Relaxed surfaces of Ba6HfMnMg2Mo2O18 (Immm)

Miller indices refer to the conventional cell with roughly a = 17.2 Å, b = 8.1 Å, c = 5.7 Å. A slab's termination, or an adsorbate's site, needn't be the most stable one. Unless it was free, the lattice is the bulk crystal's, which may come from another functional.

A (101) slab with OH added as an adsorbate (Ba24HHf4Mg8Mn4Mo8O73, net moment 3 μB), relaxed in r2SCAN+U with the first 36 atoms held:
122
Lattice="9.9441 0 0 -3.3792 14.7658 0 0 0 26.6773" pbc="T T F"
O 4.564 6.738 6.574
O -2.098 14.121 6.574
Ba -0.244 6.525 6.851
Ba 3.038 13.908 6.851
O 2.326 5.659 7.407
O 5.608 13.043 7.407
O 0.753 1.709 7.625
O 5.572 1.769 7.618
O 4.036 9.092 7.625
O -1.089 9.151 7.618
O 7.54 5.633 7.717
Mo 3.357 7.323 7.714
O 0.878 13.016 7.718
Mo -3.305 14.706 7.714
Mg 1.457 3.711 7.863
Mg 4.739 11.093 7.864
Ba 5.282 4.45 8.184
Ba -1.38 11.833 8.184
O 8.278 0.661 8.258
O 1.617 8.044 8.258
Ba 3.361 0.62 8.499
Ba 6.643 8.003 8.498
O -0.084 4.545 8.555
O 3.199 11.928 8.555
Hf 6.626 1.535 9.243
Hf -0.035 8.917 9.243
O 4.04 6.895 9.311
O -2.622 14.278 9.312
O 2.625 3.289 9.366
O 7.445 3.386 9.397
Mn 8.259 5.173 9.387
O -0.828 6.974 9.436
O 5.908 10.672 9.365
O 0.784 10.769 9.397
Mn 1.597 12.555 9.387
O 2.454 14.357 9.436
O 6.668 5.872 10.194
O 0.007 13.255 10.207
Ba -0.067 2.35 10.319
Ba 1.532 5.864 10.334
Ba 3.214 9.724 10.336
Ba 4.813 13.235 10.342
O 4.952 2.212 10.381
O -1.71 9.606 10.36
O 2.513 1.199 11.104
O -0.868 4.783 11.13
O 5.793 8.594 11.088
O 7.587 1.077 11.236
Mo 3.322 2.96 11.158
O 4.086 4.683 11.167
Mg 5.039 6.595 11.213
O 0.921 8.473 11.239
Mo 6.608 10.338 11.153
O -2.573 12.069 11.174
O 2.415 12.166 11.154
Mg -1.633 13.958 11.213
O 1.749 3.632 11.996
O 5.034 11.018 12.002
Ba 6.682 3.817 12.089
Ba 8.222 7.24 12.084
Ba 0.018 11.173 12.078
Ba 1.579 14.635 12.078
O 9.885 0.023 12.184
O 3.217 7.428 12.182
O 4.048 2.581 12.927
O 7.357 9.946 12.891
Mo 8.319 0.726 13.009
Mg -0.074 4.478 12.968
O 5.832 6.27 13.045
O 0.882 6.366 13
Mo 1.64 8.093 13.024
Mg 3.255 11.82 13.004
O 4.149 13.756 13.044
O 9.115 2.473 13.052
O 2.439 9.854 13.092
O -0.79 13.64 13.09
Ba 1.763 1.335 13.846
O 6.682 1.459 13.782
Ba 3.442 5.197 13.842
O 0.014 8.831 13.775
Ba 5.026 8.753 13.892
Ba 6.643 12.529 13.888
O 8.239 5.18 13.982
O 1.522 12.58 13.987
O 5.793 4.077 14.745
O -0.846 11.462 14.728
O 4.2 0.274 14.763
O 9.013 0.438 14.79
Mn 6.646 5.884 14.785
O 7.465 7.659 14.767
O 2.317 7.764 14.818
Mn -0.001 13.247 14.8
Hf 5.013 2.127 14.944
O 0.937 4.146 14.854
Hf -1.68 9.519 14.908
O 4.204 11.474 14.916
O 5.042 6.515 15.621
O -1.587 13.901 15.555
Ba 8.276 3.064 15.677
Ba 1.599 10.423 15.689
O 6.598 10.416 15.724
O 3.362 3 15.925
Ba 3.133 13.983 15.885
Ba -0.333 6.613 16.01
Mg 3.489 7.332 16.319
Mg -3.162 14.708 16.289
O 0.621 12.875 16.376
O 0.949 1.949 16.537
O 6.09 1.88 16.546
Mo 1.614 3.722 16.456
O 7.366 5.425 16.457
O -0.63 9.292 16.544
O 4.117 9.33 16.58
Mo 4.87 11.057 16.623
O 5.858 12.906 16.638
O 2.637 5.386 16.767
Ba 5.213 4.541 17.33
Ba -1.688 11.799 17.345
O 3.538 11.784 17.52
O 0.395 4.299 17.588
O 5.982 10.694 18.316
H 5.446 10.921 19.082

A (101) slab with OH added as an adsorbate (Ba24HHf4Mg8Mn4Mo8O73, net moment 1 μB), relaxed in r2SCAN+U with the first 36 atoms held:
122
Lattice="9.9441 0 0 -3.3792 14.7658 0 0 0 26.6773" pbc="T T F"
O 4.564 6.738 6.574
O -2.098 14.121 6.574
Ba -0.244 6.525 6.851
Ba 3.038 13.908 6.851
O 2.326 5.659 7.407
O 5.608 13.043 7.407
O 0.753 1.709 7.625
O 5.572 1.769 7.618
O 4.036 9.092 7.625
O -1.089 9.151 7.618
O 7.54 5.633 7.717
Mo 3.357 7.323 7.714
O 0.878 13.016 7.718
Mo -3.305 14.706 7.714
Mg 1.457 3.711 7.863
Mg 4.739 11.093 7.864
Ba 5.282 4.45 8.184
Ba -1.38 11.833 8.184
O 8.278 0.661 8.258
O 1.617 8.044 8.258
Ba 3.361 0.62 8.499
Ba 6.643 8.003 8.498
O -0.084 4.545 8.555
O 3.199 11.928 8.555
Hf 6.626 1.535 9.243
Hf -0.035 8.917 9.243
O 4.04 6.895 9.311
O -2.622 14.278 9.312
O 2.625 3.289 9.366
O 7.445 3.386 9.397
Mn 8.259 5.173 9.387
O -0.828 6.974 9.436
O 5.908 10.672 9.365
O 0.784 10.769 9.397
Mn 1.597 12.555 9.387
O 2.454 14.357 9.436
O 6.668 5.872 10.192
O 0.012 13.252 10.201
Ba -0.067 2.351 10.317
Ba 1.533 5.861 10.33
Ba 3.217 9.724 10.34
Ba 4.815 13.235 10.347
O 4.953 2.21 10.379
O -1.707 9.607 10.362
O 2.514 1.201 11.098
O -0.868 4.782 11.128
O 5.793 8.595 11.087
O 7.58 1.077 11.239
Mo 3.323 2.959 11.157
O 4.087 4.683 11.16
Mg 5.039 6.594 11.21
O 0.923 8.473 11.238
Mo 6.61 10.339 11.153
O -2.574 12.068 11.168
O 2.413 12.168 11.179
Mg -1.631 13.959 11.207
O 1.749 3.631 11.997
O 5.038 11.017 12.007
Ba 6.681 3.817 12.089
Ba 8.221 7.24 12.083
Ba 0.019 11.169 12.086
Ba 1.583 14.642 12.078
O 9.882 0.031 12.173
O 3.219 7.418 12.172
O 4.052 2.585 12.921
O 7.361 9.946 12.891
Mo 8.322 0.728 13.007
O 9.11 2.479 13.05
Mg -0.075 4.48 12.967
O 5.833 6.268 13.041
O 0.879 6.363 12.993
Mo 1.646 8.083 13.016
Mg 3.271 11.808 13.03
O 2.454 9.838 13.091
O -0.812 13.647 13.052
O 4.165 13.755 13.05
Ba 1.744 1.359 13.843
O 6.682 1.448 13.792
Ba 3.444 5.192 13.84
O 0.025 8.834 13.778
Ba 5.032 8.744 13.894
Ba 6.639 12.535 13.899
O 8.24 5.18 13.98
O 1.596 12.549 14.086
O 4.155 0.294 14.743
O 5.794 4.073 14.739
O -0.871 11.485 14.73
O 9.037 0.446 14.785
Mn 6.646 5.881 14.782
O 2.329 7.739 14.809
O 7.466 7.661 14.762
Mn -0.079 13.303 14.758
Hf 5.005 2.125 14.945
O 0.936 4.154 14.856
Hf -1.677 9.522 14.9
O 4.226 11.452 14.926
O 5.046 6.507 15.617
Ba 8.27 3.067 15.676
Ba 1.624 10.344 15.699
O 6.609 10.406 15.738
O -1.585 13.903 15.65
O 3.355 3.01 15.915
Ba 3.197 13.992 15.88
Ba -0.34 6.613 16.011
Mg 3.492 7.311 16.323
O 0.823 12.814 16.328
Mg -3.168 14.714 16.311
Mo 1.608 3.732 16.461
O 7.365 5.423 16.454
O -0.636 9.291 16.543
O 6.076 1.893 16.553
O 0.942 1.966 16.554
O 4.128 9.308 16.587
Mo 4.877 11.038 16.632
O 5.848 12.911 16.638
O 2.644 5.389 16.781
Ba 5.216 4.531 17.331
Ba -1.678 11.776 17.343
O 0.387 4.324 17.584
O 3.566 11.761 17.55
O 6.003 10.692 18.322
H 5.484 10.992 19.074

A (101) slab with O added as an adsorbate (Ba24Hf4Mg8Mn4Mo8O73, net moment 2 μB), relaxed in r2SCAN+U with the first 36 atoms held:
121
Lattice="9.9441 0 0 -3.3792 14.7658 0 0 0 26.6773" pbc="T T F"
O 4.564 6.738 6.574
O -2.098 14.121 6.574
Ba -0.244 6.525 6.851
Ba 3.038 13.908 6.851
O 2.326 5.659 7.407
O 5.608 13.043 7.407
O 0.753 1.709 7.625
O 5.572 1.769 7.618
O 4.036 9.092 7.625
O -1.089 9.151 7.618
O 7.54 5.633 7.717
Mo 3.357 7.323 7.714
O 0.878 13.016 7.718
Mo -3.305 14.706 7.714
Mg 1.457 3.711 7.863
Mg 4.739 11.093 7.864
Ba 5.282 4.45 8.184
Ba -1.38 11.833 8.184
O 8.278 0.661 8.258
O 1.617 8.044 8.258
Ba 3.361 0.62 8.499
Ba 6.643 8.003 8.498
O -0.084 4.545 8.555
O 3.199 11.928 8.555
Hf 6.626 1.535 9.243
Hf -0.035 8.917 9.243
O 4.04 6.895 9.311
O -2.622 14.278 9.312
O 2.625 3.289 9.366
O 7.445 3.386 9.397
Mn 8.259 5.173 9.387
O -0.828 6.974 9.436
O 5.908 10.672 9.365
O 0.784 10.769 9.397
Mn 1.597 12.555 9.387
O 2.454 14.357 9.436
O 6.669 5.869 10.196
O 0.013 13.255 10.199
Ba -0.063 2.344 10.314
Ba 1.541 5.868 10.334
Ba 3.221 9.734 10.342
Ba 4.808 13.224 10.349
O 4.953 2.216 10.381
O -1.702 9.599 10.351
O 2.511 1.207 11.095
O 5.798 8.592 11.084
O 7.58 1.094 11.236
Mo 3.323 2.955 11.155
O 4.09 4.682 11.166
O -0.885 4.79 11.161
Mg 5.033 6.616 11.21
O 0.927 8.452 11.229
Mo 6.611 10.347 11.157
O -2.576 12.07 11.155
O 2.421 12.166 11.177
Mg -1.634 13.943 11.212
O 1.748 3.637 11.995
Ba 8.234 7.294 12.05
O 5.04 11.015 11.999
Ba 6.664 3.785 12.072
Ba 0.023 11.178 12.097
Ba 1.584 14.616 12.085
O 9.88 0.042 12.161
O 3.224 7.403 12.174
O 4.049 2.586 12.923
O 7.385 9.946 12.863
Mo 8.334 0.723 12.996
Mg -0.019 4.449 12.954
O 5.85 6.265 13.036
O 0.868 6.351 13.007
Mo 1.651 8.091 13.013
O -0.81 13.65 13.045
O 4.159 13.779 13.044
O 9.112 2.495 13.051
O 2.445 9.825 13.076
Mg 3.273 11.805 13.094
O 6.692 1.471 13.795
Ba 3.427 5.198 13.829
O 0.036 8.811 13.768
Ba 1.751 1.328 13.853
Ba 5.006 8.861 13.946
Ba 6.582 12.51 13.963
O 8.238 5.161 14.065
O 1.577 12.548 14.074
O 4.16 0.296 14.744
O 5.771 4.104 14.724
Mn 6.599 5.938 14.718
O 7.46 7.666 14.705
O -0.864 11.484 14.726
O 9.05 0.46 14.775
O 0.944 4.153 14.842
O 2.338 7.717 14.808
Mn -0.079 13.286 14.753
Hf 5.01 2.103 14.922
Hf -1.689 9.549 14.905
O 4.224 11.433 14.912
O 5.092 6.516 15.639
O -1.592 13.909 15.638
Ba 8.289 2.959 15.669
Ba 1.662 10.39 15.738
O 6.61 10.398 15.663
O 3.357 3.009 15.913
Ba -0.182 6.706 15.906
Ba 3.236 13.905 15.883
O 7.504 5.428 16.307
Mg 3.515 7.325 16.335
Mg -3.178 14.691 16.327
O 0.743 12.862 16.375
Mo 1.609 3.733 16.451
O -0.628 9.263 16.526
O 0.933 1.983 16.561
O 6.065 1.963 16.558
O 4.09 9.252 16.616
O 5.829 12.969 16.668
O 2.682 5.387 16.768
Mo 4.866 10.981 16.817
Ba 5.195 4.466 17.277
Ba -1.765 11.771 17.371
O 3.416 11.755 17.469
O 0.402 4.371 17.558
O 5.909 10.738 18.206

A (101) slab with O added as an adsorbate (Ba24Hf4Mg8Mn4Mo8O73, net moment 2 μB), relaxed in r2SCAN+U with the first 36 atoms held:
121
Lattice="9.9441 0 0 -3.3792 14.7658 0 0 0 26.6773" pbc="T T F"
O 4.564 6.738 6.574
O -2.098 14.121 6.574
Ba -0.244 6.525 6.851
Ba 3.038 13.908 6.851
O 2.326 5.659 7.407
O 5.608 13.043 7.407
O 0.753 1.709 7.625
O 5.572 1.769 7.618
O 4.036 9.092 7.625
O -1.089 9.151 7.618
O 7.54 5.633 7.717
Mo 3.357 7.323 7.714
O 0.878 13.016 7.718
Mo -3.305 14.706 7.714
Mg 1.457 3.711 7.863
Mg 4.739 11.093 7.864
Ba 5.282 4.45 8.184
Ba -1.38 11.833 8.184
O 8.278 0.661 8.258
O 1.617 8.044 8.258
Ba 3.361 0.62 8.499
Ba 6.643 8.003 8.498
O -0.084 4.545 8.555
O 3.199 11.928 8.555
Hf 6.626 1.535 9.243
Hf -0.035 8.917 9.243
O 4.04 6.895 9.311
O -2.622 14.278 9.312
O 2.625 3.289 9.366
O 7.445 3.386 9.397
Mn 8.259 5.173 9.387
O -0.828 6.974 9.436
O 5.908 10.672 9.365
O 0.784 10.769 9.397
Mn 1.597 12.555 9.387
O 2.454 14.357 9.436
O 6.667 5.871 10.188
O 0.011 13.252 10.209
Ba -0.07 2.351 10.315
Ba 1.53 5.864 10.326
Ba 3.213 9.73 10.344
O 4.952 2.207 10.373
O -1.71 9.614 10.355
Ba 4.808 13.235 10.359
O 2.514 1.198 11.102
Mo 3.33 2.956 11.148
O -0.872 4.782 11.124
O 5.792 8.596 11.092
O 4.09 4.681 11.154
Mg 5.041 6.599 11.199
O 0.91 8.479 11.236
Mo 6.608 10.347 11.155
O -2.583 12.076 11.18
O 2.421 12.169 11.182
Mg -1.637 13.95 11.217
O 7.584 1.077 11.252
O 1.755 3.629 11.995
O 5.034 11.016 12.005
Ba 6.685 3.814 12.085
Ba 8.212 7.247 12.079
Ba 0.027 11.17 12.085
Ba 1.593 14.624 12.087
O 9.886 0.036 12.182
O 3.205 7.423 12.169
O 4.062 2.58 12.912
O 7.366 9.953 12.883
Mo 8.337 0.737 13.027
Mg -0.081 4.492 12.96
O 5.831 6.26 13.027
O 0.861 6.365 12.969
Mo 1.626 8.08 13.017
O 9.116 2.495 13.052
O 2.435 9.835 13.099
Mg 3.285 11.788 13.086
O -0.82 13.643 13.074
O 4.18 13.757 13.092
Ba 1.761 1.389 13.802
O 6.691 1.446 13.806
Ba 3.461 5.184 13.8
O 0.007 8.836 13.783
Ba 5.003 8.749 13.873
Ba 6.592 12.533 13.943
O 8.239 5.194 13.98
O 1.573 12.555 14.092
O 5.808 4.068 14.726
O 4.144 0.292 14.768
O 9.08 0.485 14.797
O 0.96 4.212 14.845
Mn 6.628 5.881 14.771
O 2.297 7.718 14.804
O 7.436 7.675 14.755
O -0.88 11.497 14.754
Mn -0.079 13.275 14.762
Hf -1.713 9.536 14.896
Hf 5.011 2.118 14.957
O 4.269 11.365 14.964
O 5.02 6.49 15.591
Ba 8.268 3.096 15.674
Ba 1.603 10.357 15.691
O 6.56 10.411 15.694
O -1.597 13.936 15.679
O 3.362 3.059 15.884
Ba 3.226 13.922 15.856
Ba -0.387 6.652 16.019
Mg 3.435 7.216 16.318
Mg 0.345 0.213 16.366
O 0.72 12.858 16.419
Mo 1.625 3.815 16.454
O 7.344 5.438 16.451
O -0.675 9.296 16.544
O 6.077 1.915 16.564
O 0.991 2.051 16.587
O 3.987 9.108 16.731
O 2.662 5.405 16.843
Mo 4.833 10.722 16.788
O 6.167 13.24 16.868
Ba 5.238 4.519 17.343
Ba -1.702 11.709 17.442
O 3.561 11.783 17.42
O 0.36 4.391 17.539
O 5.912 10.705 18.174

A (101) slab with O added as an adsorbate (Ba24Hf4Mg8Mn4Mo8O73), relaxed in r2SCAN+U with the first 36 atoms held:
121
Lattice="9.9441 0 0 -3.3792 14.7658 0 0 0 26.6773" pbc="T T F"
O 4.564 6.738 6.574
O -2.098 14.121 6.574
Ba -0.244 6.525 6.851
Ba 3.038 13.908 6.851
O 2.326 5.659 7.407
O 5.608 13.043 7.407
O 0.753 1.709 7.625
O 5.572 1.769 7.618
O 4.036 9.092 7.625
O -1.089 9.151 7.618
O 7.54 5.633 7.717
Mo 3.357 7.323 7.714
O 0.878 13.016 7.718
Mo -3.305 14.706 7.714
Mg 1.457 3.711 7.863
Mg 4.739 11.093 7.864
Ba 5.282 4.45 8.184
Ba -1.38 11.833 8.184
O 8.278 0.661 8.258
O 1.617 8.044 8.258
Ba 3.361 0.62 8.499
Ba 6.643 8.003 8.498
O -0.084 4.545 8.555
O 3.199 11.928 8.555
Hf 6.626 1.535 9.243
Hf -0.035 8.917 9.243
O 4.04 6.895 9.311
O -2.622 14.278 9.312
O 2.625 3.289 9.366
O 7.445 3.386 9.397
Mn 8.259 5.173 9.387
O -0.828 6.974 9.436
O 5.908 10.672 9.365
O 0.784 10.769 9.397
Mn 1.597 12.555 9.387
O 2.454 14.357 9.436
O 6.669 5.871 10.198
O 0.009 13.253 10.187
Ba -0.075 2.35 10.327
Ba 1.529 5.866 10.349
Ba 3.209 9.723 10.33
Ba 4.811 13.24 10.33
O 4.946 2.222 10.384
O -1.711 9.598 10.373
O 2.507 1.207 11.096
O -0.866 4.783 11.141
O 5.796 8.591 11.092
Mo 6.61 10.337 11.148
O 2.414 12.164 11.128
O 7.563 1.097 11.245
Mo 3.315 2.968 11.159
O 4.08 4.689 11.176
Mg 5.036 6.586 11.212
O -2.569 12.065 11.154
Mg -1.618 13.957 11.182
O 0.917 8.467 11.256
O 1.742 3.633 12.005
O 5.042 11.02 12
Ba 6.671 3.821 12.093
Ba 8.239 7.237 12.102
Ba 0.031 11.183 12.086
Ba 1.558 14.631 12.08
O 9.863 0.03 12.164
O 3.221 7.418 12.165
O 4.036 2.591 12.937
O 7.345 9.96 12.92
Mo 8.294 0.707 13.01
Mg -0.086 4.463 12.99
Mo 1.666 8.097 13.04
Mg 3.208 11.862 12.965
O -0.83 13.644 13.022
O 4.136 13.759 12.984
O 9.101 2.453 13.079
O 5.826 6.285 13.061
O 0.899 6.362 13.059
O 2.466 9.859 13.076
Ba 1.74 1.283 13.799
O 6.66 1.464 13.812
Ba 5.049 8.727 13.826
O 0.039 8.836 13.816
Ba 6.735 12.559 13.803
Ba 3.427 5.221 13.895
O 8.217 5.168 13.983
O 1.581 12.572 13.978
O -0.847 11.461 14.729
O 4.162 0.29 14.762
O 8.978 0.35 14.79
O 5.753 4.095 14.787
Mn 6.656 5.905 14.814
O 7.484 7.666 14.794
O 2.419 7.8 14.791
Mn -0.019 13.259 14.777
Hf 4.98 2.144 14.934
O 0.845 4.033 14.908
Hf -1.649 9.516 14.942
O 4.237 11.615 14.855
O -1.623 13.881 15.594
Ba 8.185 3.047 15.651
O 5.059 6.554 15.652
Ba 1.613 10.456 15.676
O 3.258 2.929 15.92
O 6.65 10.445 15.886
Ba 2.945 14.009 15.968
Ba -0.229 6.611 16.088
Mg -3.208 14.63 16.299
Mg 3.613 7.565 16.385
O 0.702 12.818 16.449
Mo 1.515 3.484 16.474
O 7.398 5.438 16.473
Mo 4.912 11.191 16.453
O 0.791 1.804 16.628
O 6.005 1.902 16.572
O -0.6 9.305 16.571
O 4.259 9.44 16.558
O 2.762 5.135 16.748
O 5.956 12.805 16.82
Ba -1.428 11.905 17.334
Ba 5.235 4.622 17.404
O 2.526 6.353 17.518
O 3.676 11.772 17.566
O 0.513 4.289 17.656

A (101) slab with O added as an adsorbate (Ba24Hf4Mg8Mn4Mo8O73, net moment 2 μB), relaxed in r2SCAN+U with the first 36 atoms held:
121
Lattice="9.9441 0 0 -3.3792 14.7658 0 0 0 26.6773" pbc="T T F"
O 4.564 6.738 6.574
O -2.098 14.121 6.574
Ba -0.244 6.525 6.851
Ba 3.038 13.908 6.851
O 2.326 5.659 7.407
O 5.608 13.043 7.407
O 0.753 1.709 7.625
O 5.572 1.769 7.618
O 4.036 9.092 7.625
O -1.089 9.151 7.618
O 7.54 5.633 7.717
Mo 3.357 7.323 7.714
O 0.878 13.016 7.718
Mo -3.305 14.706 7.714
Mg 1.457 3.711 7.863
Mg 4.739 11.093 7.864
Ba 5.282 4.45 8.184
Ba -1.38 11.833 8.184
O 8.278 0.661 8.258
O 1.617 8.044 8.258
Ba 3.361 0.62 8.499
Ba 6.643 8.003 8.498
O -0.084 4.545 8.555
O 3.199 11.928 8.555
Hf 6.626 1.535 9.243
Hf -0.035 8.917 9.243
O 4.04 6.895 9.311
O -2.622 14.278 9.312
O 2.625 3.289 9.366
O 7.445 3.386 9.397
Mn 8.259 5.173 9.387
O -0.828 6.974 9.436
O 5.908 10.672 9.365
O 0.784 10.769 9.397
Mn 1.597 12.555 9.387
O 2.454 14.357 9.436
O 6.668 5.871 10.189
O 0.012 13.252 10.202
Ba -0.072 2.35 10.316
Ba 1.531 5.865 10.326
Ba 3.213 9.729 10.346
O 4.952 2.207 10.372
O -1.709 9.614 10.354
Ba 4.809 13.234 10.361
O 2.513 1.2 11.095
Mo 3.329 2.958 11.148
O -0.87 4.781 11.124
O 5.791 8.595 11.088
O 4.09 4.682 11.151
Mg 5.04 6.599 11.2
O 0.913 8.481 11.237
Mo 6.609 10.344 11.154
O -2.583 12.074 11.177
O 2.417 12.171 11.201
Mg -1.635 13.952 11.213
O 7.578 1.076 11.253
O 1.755 3.629 11.996
O 5.034 11.014 12.007
Ba 6.686 3.813 12.086
Ba 8.214 7.246 12.079
Ba 0.016 11.169 12.083
Ba 1.591 14.637 12.081
O 9.877 0.035 12.175
O 3.209 7.424 12.166
O 4.062 2.58 12.909
O 7.367 9.944 12.878
Mo 8.332 0.734 13.026
Mg -0.079 4.494 12.961
O 5.831 6.26 13.027
O 0.865 6.363 12.966
Mo 1.631 8.079 13.018
O 9.113 2.492 13.053
O 2.439 9.834 13.104
Mg 3.31 11.775 13.092
O -0.818 13.656 13.053
O 4.175 13.755 13.096
Ba 1.759 1.381 13.795
O 6.689 1.444 13.807
Ba 3.461 5.184 13.801
O 0.011 8.829 13.785
Ba 5.007 8.749 13.879
Ba 6.602 12.537 13.941
O 8.24 5.194 13.978
O 1.569 12.551 14.112
O 5.81 4.066 14.726
O -0.887 11.491 14.73
O 4.132 0.294 14.758
O 9.086 0.481 14.797
O 0.958 4.215 14.848
Mn 6.631 5.882 14.771
O 2.308 7.707 14.801
O 7.435 7.675 14.756
Mn -0.075 13.285 14.753
Hf -1.706 9.54 14.892
Hf 5.011 2.118 14.956
O 4.267 11.369 14.976
O 5.026 6.485 15.595
Ba 8.269 3.093 15.671
Ba 1.615 10.34 15.712
O 6.566 10.422 15.681
O -1.613 13.895 15.67
O 3.365 3.06 15.883
Ba 3.237 13.927 15.894
Ba -0.381 6.65 16.009
Mg 3.442 7.215 16.321
O 0.807 12.819 16.345
Mg 0.357 0.212 16.357
O 7.352 5.437 16.449
Mo 1.626 3.813 16.454
O -0.676 9.297 16.546
O 6.076 1.911 16.564
O 0.999 2.047 16.584
O 4.003 9.106 16.736
O 2.664 5.403 16.847
Mo 4.854 10.722 16.796
O 6.15 13.258 16.9
Ba 5.241 4.516 17.341
Ba -1.664 11.73 17.414
O 0.36 4.382 17.541
O 3.598 11.782 17.451
O 5.956 10.695 18.164

A (101) slab with O2H added as an adsorbate (Ba24HHf4Mg8Mn4Mo8O74, net moment 1 μB), relaxed in r2SCAN+U with the first 36 atoms held:
123
Lattice="9.9441 0 0 -3.3792 14.7658 0 0 0 26.6773" pbc="T T F"
O 4.564 6.738 6.574
O -2.098 14.121 6.574
Ba -0.244 6.525 6.851
Ba 3.038 13.908 6.851
O 2.326 5.659 7.407
O 5.608 13.043 7.407
O 0.753 1.709 7.625
O 5.572 1.769 7.618
O 4.036 9.092 7.625
O -1.089 9.151 7.618
O 7.54 5.633 7.717
Mo 3.357 7.323 7.714
O 0.878 13.016 7.718
Mo -3.305 14.706 7.714
Mg 1.457 3.711 7.863
Mg 4.739 11.093 7.864
Ba 5.282 4.45 8.184
Ba -1.38 11.833 8.184
O 8.278 0.661 8.258
O 1.617 8.044 8.258
Ba 3.361 0.62 8.499
Ba 6.643 8.003 8.498
O -0.084 4.545 8.555
O 3.199 11.928 8.555
Hf 6.626 1.535 9.243
Hf -0.035 8.917 9.243
O 4.04 6.895 9.311
O -2.622 14.278 9.312
O 2.625 3.289 9.366
O 7.445 3.386 9.397
Mn 8.259 5.173 9.387
O -0.828 6.974 9.436
O 5.908 10.672 9.365
O 0.784 10.769 9.397
Mn 1.597 12.555 9.387
O 2.454 14.357 9.436
O 6.668 5.871 10.193
O 0.012 13.254 10.202
Ba -0.067 2.352 10.319
Ba 1.533 5.863 10.333
Ba 3.218 9.722 10.339
Ba 4.814 13.234 10.346
O 4.952 2.21 10.381
O -1.707 9.607 10.357
O 2.512 1.202 11.099
O -0.867 4.781 11.131
O 5.795 8.594 11.087
O 7.58 1.078 11.244
Mo 3.321 2.961 11.158
O 4.085 4.683 11.163
Mg 5.037 6.597 11.213
O 0.927 8.468 11.236
Mo 6.61 10.338 11.151
O -2.574 12.07 11.169
O 2.412 12.17 11.174
Mg -1.632 13.958 11.207
O 1.747 3.63 11.998
O 5.038 11.017 12.001
Ba 6.679 3.819 12.089
Ba 8.223 7.24 12.083
Ba 0.021 11.169 12.083
Ba 1.577 14.641 12.078
O 9.879 0.032 12.178
O 3.222 7.422 12.174
O 4.049 2.586 12.923
O 7.367 9.944 12.884
Mo 8.319 0.725 13.01
Mg -0.075 4.481 12.972
O 5.833 6.27 13.043
O 0.888 6.364 13.006
Mo 1.647 8.089 13.019
Mg 3.263 11.81 13.024
O 4.162 13.753 13.048
O 9.111 2.472 13.065
O 2.451 9.845 13.082
O -0.819 13.648 13.054
Ba 1.739 1.358 13.846
O 6.678 1.447 13.795
Ba 3.44 5.204 13.846
O 0.028 8.831 13.768
Ba 5.034 8.754 13.903
Ba 6.647 12.531 13.889
O 8.238 5.178 13.979
O 1.594 12.557 14.088
O 4.143 0.3 14.749
O 5.79 4.077 14.737
O -0.858 11.482 14.721
O 9.026 0.422 14.8
Mn 6.645 5.883 14.782
O 7.468 7.659 14.759
O 2.348 7.765 14.819
Mn -0.087 13.295 14.759
Hf 4.995 2.134 14.94
O 0.931 4.158 14.862
Hf -1.686 9.524 14.896
O 4.241 11.433 14.891
O 5.046 6.511 15.618
Ba 8.267 3.068 15.678
Ba 1.62 10.354 15.696
O 6.615 10.417 15.712
O -1.607 13.877 15.658
O 3.35 3.013 15.914
Ba 3.157 14.017 15.865
Ba -0.343 6.619 16.016
Mg 3.512 7.339 16.339
O 0.783 12.83 16.35
Mg -3.164 14.72 16.324
Mo 1.605 3.737 16.466
O 7.364 5.422 16.455
O -0.622 9.288 16.525
O 6.064 1.903 16.552
O 0.94 1.965 16.556
Mo 4.853 11.095 16.619
O 4.176 9.332 16.652
O 5.818 12.876 16.696
O 2.64 5.388 16.787
Ba 5.214 4.529 17.328
Ba -1.672 11.722 17.368
O 3.464 11.798 17.438
O 0.382 4.32 17.589
O 5.962 10.85 18.384
O 6.585 9.546 18.592
H 6.255 9.354 19.478
